Relaxed structures: P42/mnm RuO2(100) on P21/c Ca3WO6(010)

3 cells of RuO2(100) on 1 of Ca3WO6(010), with [01-1] along [100]; the film is strained by +4.1% and +1.3% in the plane and −4.0% along its normal. The learned potential PET-MAD placed the film on the substrate, for up to three pairs of terminations. DFT then relaxed up to 6 Å on each side of the interface, with the rest of the substrate held and the rest of the film rigid, and the same atoms of each slab alone.

The interface (21 Ca, 78 O, 18 Ru and 7 W atoms), relaxed in r2SCAN+rVV10:
124
Lattice="5.5181 0 0 -0.049 7.967 0 0 0 46.08" pbc="T T F"
O 0.606 3.938 6.697
O 1.23 0.203 6.785
O 3.312 1.771 7.234
Ca 2.671 3.963 7.374
Ca 0.148 5.954 7.421
Ca -0.004 2.08 7.686
W 2.682 0.155 7.883
O 2.414 6.21 7.863
O 4.418 7.691 8.41
O 4.513 4.571 8.974
O 1.937 0.573 9.464
O 1.608 3.686 9.491
O 4.903 2.21 10.115
Ca 2.814 5.79 10.21
Ca 5.451 0.039 10.505
W -0.005 3.988 10.462
O 0.58 5.817 10.779
Ca 2.705 2.197 10.93
O 3.951 4.345 11.57
O 3.631 7.401 11.809
O 0.896 3.417 12.111
O 1.186 0.404 12.397
O 3.387 1.795 13.102
Ca 5.389 6.024 13.065
W 2.759 0 13.413
Ca 2.735 3.983 13.413
O 2.082 6.172 13.724
Ca 0.08 1.944 13.76
O 4.283 7.563 14.428
O 4.573 4.55 14.715
O 1.838 0.566 15.016
O 1.548 3.579 15.303
O 4.866 2.189 16.007
Ca 2.815 5.927 15.971
Ca 0 0 16.318
W -0.025 3.983 16.318
O 0.604 5.778 16.63
Ca 2.654 2.04 16.666
O 3.921 4.388 17.334
O 3.631 7.401 17.62
O 0.896 3.417 17.922
O 1.186 0.404 18.208
O 3.387 1.795 18.913
Ca 5.389 6.024 18.876
W 2.759 0 19.224
Ca 2.735 3.983 19.224
O 2.082 6.172 19.535
Ca 0.08 1.944 19.572
O 4.283 7.563 20.24
O 4.573 4.55 20.526
O 1.836 0.542 20.849
O 1.516 3.64 21.016
O 4.881 2.149 21.765
Ca 2.822 5.854 21.752
W -0.022 3.959 22.152
Ca -0.027 7.925 22.158
Ca 2.681 2.183 22.284
O 0.654 5.724 22.54
O 3.925 4.323 23.167
O 0.97 3.234 23.554
O 3.701 7.173 23.602
O 1.096 0.155 24.166
O 3.208 1.777 24.437
Ca 0.031 6.018 24.874
W 2.811 0.037 24.974
Ca 2.617 4.004 25.124
Ca 0.006 1.885 25.35
O 2.267 6.262 25.765
O 0.635 3.843 26.073
O 4.211 0.278 26.212
O 1.755 0.676 26.679
O 3.717 3.162 26.82
O 5.283 5.996 27.058
Ru 3.366 1.437 27.74
Ru 5.233 4.146 27.699
Ru 1.449 6.798 27.697
O 5.08 2.262 28.465
O 1.325 4.98 28.508
O 3.093 7.572 28.526
O 2.261 2.3 28.999
O 4.069 4.912 29.032
O 0.372 7.6 29.016
Ru 0.639 1.447 29.836
Ru 2.46 4.106 29.833
Ru 4.264 6.758 29.826
O 4.548 0.609 30.692
O 0.848 3.26 30.694
O 2.679 5.917 30.702
O 1.803 0.602 31.129
O 3.616 3.254 31.128
O 5.443 5.915 31.118
Ru 3.387 1.452 31.989
Ru 5.207 4.109 31.989
Ru 1.513 6.764 31.988
O 4.972 2.306 32.86
O 1.277 4.961 32.86
O 3.1 7.617 32.86
O 2.212 2.311 33.245
O 4.035 4.967 33.245
O 0.34 7.622 33.245
Ru 0.632 1.442 34.128
Ru 2.455 4.098 34.128
Ru 4.278 6.753 34.128
O 4.561 0.593 34.991
O 0.866 3.248 34.991
O 2.689 5.904 34.991
O 1.802 0.591 35.42
O 3.625 3.247 35.42
O 5.448 5.903 35.42
Ru 3.397 1.44 36.285
Ru 5.22 4.095 36.285
Ru 1.524 6.751 36.285
O 4.983 2.292 37.157
O 1.288 4.948 37.157
O 3.111 7.604 37.157
O 2.261 2.259 37.608
O 4.084 4.915 37.608
O 0.389 7.57 37.608
Ru 0.567 1.49 38.453
Ru 2.39 4.145 38.453
Ru 4.213 6.801 38.453
O 4.728 0.471 39.353
O 1.033 3.126 39.353
O 2.856 5.782 39.353

The strained slab of P42/mnm RuO2(100) alone (36 O and 18 Ru atoms), relaxed in r2SCAN+rVV10:
54
Lattice="5.5181 0 0 -0.049 7.967 0 0 0 25.6" pbc="T T F"
O 1.953 0.48 6.511
O 3.776 3.135 6.512
O 0.081 5.791 6.512
Ru 3.313 1.496 7.413
Ru 5.136 4.152 7.413
Ru 1.442 6.808 7.413
O 5.012 2.258 8.254
O 1.317 4.914 8.254
O 3.14 7.57 8.255
O 2.214 2.3 8.718
O 4.037 4.955 8.718
O 0.342 7.611 8.718
Ru 0.623 1.446 9.574
Ru 2.446 4.101 9.574
Ru 4.27 6.757 9.574
O 4.54 0.603 10.441
O 0.845 3.258 10.441
O 2.668 5.914 10.441
O 1.782 0.603 10.864
O 3.605 3.259 10.864
O 5.428 5.914 10.864
Ru 3.371 1.455 11.735
Ru 5.194 4.111 11.735
Ru 1.498 6.767 11.735
O 4.959 2.307 12.605
O 1.264 4.963 12.605
O 3.087 7.618 12.605
O 2.199 2.312 12.989
O 4.022 4.968 12.989
O 0.327 7.623 12.989
Ru 0.619 1.443 13.873
Ru 2.442 4.099 13.873
Ru 4.265 6.755 13.873
O 4.549 0.594 14.736
O 0.854 3.249 14.736
O 2.676 5.905 14.736
O 1.789 0.593 15.165
O 3.612 3.248 15.165
O 5.435 5.904 15.165
Ru 3.384 1.441 16.03
Ru 5.207 4.096 16.03
Ru 1.511 6.752 16.03
O 4.971 2.293 16.902
O 1.275 4.949 16.902
O 3.098 7.605 16.902
O 2.248 2.26 17.353
O 4.072 4.916 17.353
O 0.376 7.572 17.353
Ru 0.554 1.491 18.197
Ru 2.377 4.147 18.197
Ru 4.2 6.802 18.197
O 4.715 0.472 19.098
O 1.02 3.127 19.098
O 2.843 5.783 19.098

The interface (21 Ca, 78 O, 18 Ru and 7 W atoms), relaxed in r2SCAN+rVV10:
124
Lattice="5.5181 0 0 -0.049 7.967 0 0 0 48" pbc="T T F"
O 3.749 7.2 7.269
O 1.146 0.306 7.788
O 3.401 1.782 8.412
W 2.743 7.961 8.527
Ca -0.034 6.349 8.551
Ca 2.848 3.916 8.858
O 2.144 6.034 8.962
Ca 0.05 1.694 9.248
O 4.231 7.63 9.845
O 4.71 4.478 9.874
O 1.778 0.382 10.358
O 1.512 3.42 10.538
Ca 2.775 6.134 11.182
O 4.821 2.172 11.378
W 5.488 3.963 11.612
Ca 5.458 7.935 11.679
Ca 2.615 1.905 11.916
O 0.619 5.74 11.895
O 3.917 4.434 12.547
O 3.631 7.401 12.912
O 0.896 3.417 13.214
O 1.186 0.404 13.5
O 3.387 1.795 14.204
Ca 5.389 6.024 14.168
W 2.759 0 14.515
Ca 2.735 3.983 14.515
O 2.082 6.172 14.827
Ca 0.08 1.944 14.863
O 4.283 7.563 15.531
O 4.573 4.55 15.817
O 1.838 0.566 16.119
O 1.548 3.579 16.405
O 4.866 2.189 17.11
Ca 2.815 5.927 17.073
Ca 0 0 17.421
W -0.025 3.983 17.421
O 0.604 5.778 17.732
Ca 2.654 2.04 17.769
O 3.921 4.388 18.437
O 3.631 7.401 18.723
O 0.896 3.417 19.025
O 1.186 0.404 19.311
O 3.387 1.795 20.016
Ca 5.389 6.024 19.979
W 2.759 0 20.327
Ca 2.735 3.983 20.327
O 2.082 6.172 20.638
Ca 0.08 1.944 20.674
O 4.283 7.563 21.343
O 4.573 4.55 21.629
O 1.843 0.555 21.937
O 1.556 3.593 22.212
O 4.9 2.186 22.899
Ca 2.814 5.934 22.9
W 5.49 3.99 23.208
Ca -0.045 7.957 23.262
Ca 2.676 2.054 23.544
O 0.607 5.775 23.537
O 3.911 4.372 24.232
O 3.738 7.293 24.624
O 0.865 3.459 24.845
O 1.254 0.432 25.101
O 3.492 1.744 25.63
Ca 5.356 5.833 25.821
Ca 2.666 3.963 26.106
W 2.705 7.927 26.13
Ca 0.011 1.967 26.376
O 2.004 6.223 26.433
O 4.371 7.331 27.241
O 4.403 4.311 27.459
O 2.19 0.865 27.642
O 1.785 3.663 28.153
O 5.305 1.404 28.496
Ru 3.396 4.566 28.999
Ru 5.073 7.526 29.037
Ru 1.494 2.008 29.119
O 3.209 2.866 29.843
O 4.96 5.57 29.774
O 1.221 0.201 29.963
O 2.253 5.499 30.263
O 4.031 0.236 30.355
O 0.419 2.913 30.402
Ru 0.588 4.727 31.138
Ru 4.318 2.077 31.217
Ru 2.41 7.309 31.175
O 2.688 1.202 32.045
O 4.527 3.88 32.048
O 0.818 6.504 32.036
O 1.764 3.881 32.446
O 5.462 1.192 32.483
O 3.599 6.516 32.462
Ru 1.537 2.056 33.325
Ru 3.346 4.719 33.33
Ru 5.179 7.367 33.334
O 1.294 0.256 34.203
O 3.117 2.911 34.203
O 4.94 5.567 34.203
O 4.052 0.261 34.587
O 0.357 2.917 34.587
O 2.18 5.572 34.587
Ru 4.295 2.047 35.471
Ru 0.6 4.703 35.471
Ru 2.423 7.359 35.471
O 2.706 1.198 36.334
O 4.529 3.854 36.334
O 0.834 6.51 36.334
O 5.465 1.197 36.762
O 1.77 3.853 36.762
O 3.593 6.508 36.762
Ru 1.541 2.045 37.627
Ru 3.364 4.701 37.627
Ru 5.187 7.356 37.627
O 1.305 0.242 38.5
O 3.128 2.898 38.5
O 4.951 5.553 38.5
O 4.101 0.209 38.95
O 0.406 2.864 38.95
O 2.229 5.52 38.95
Ru 4.23 2.095 39.795
Ru 0.535 4.751 39.795
Ru 2.358 7.407 39.795
O 2.873 1.076 40.695
O 4.696 3.732 40.695
O 1.001 6.388 40.695
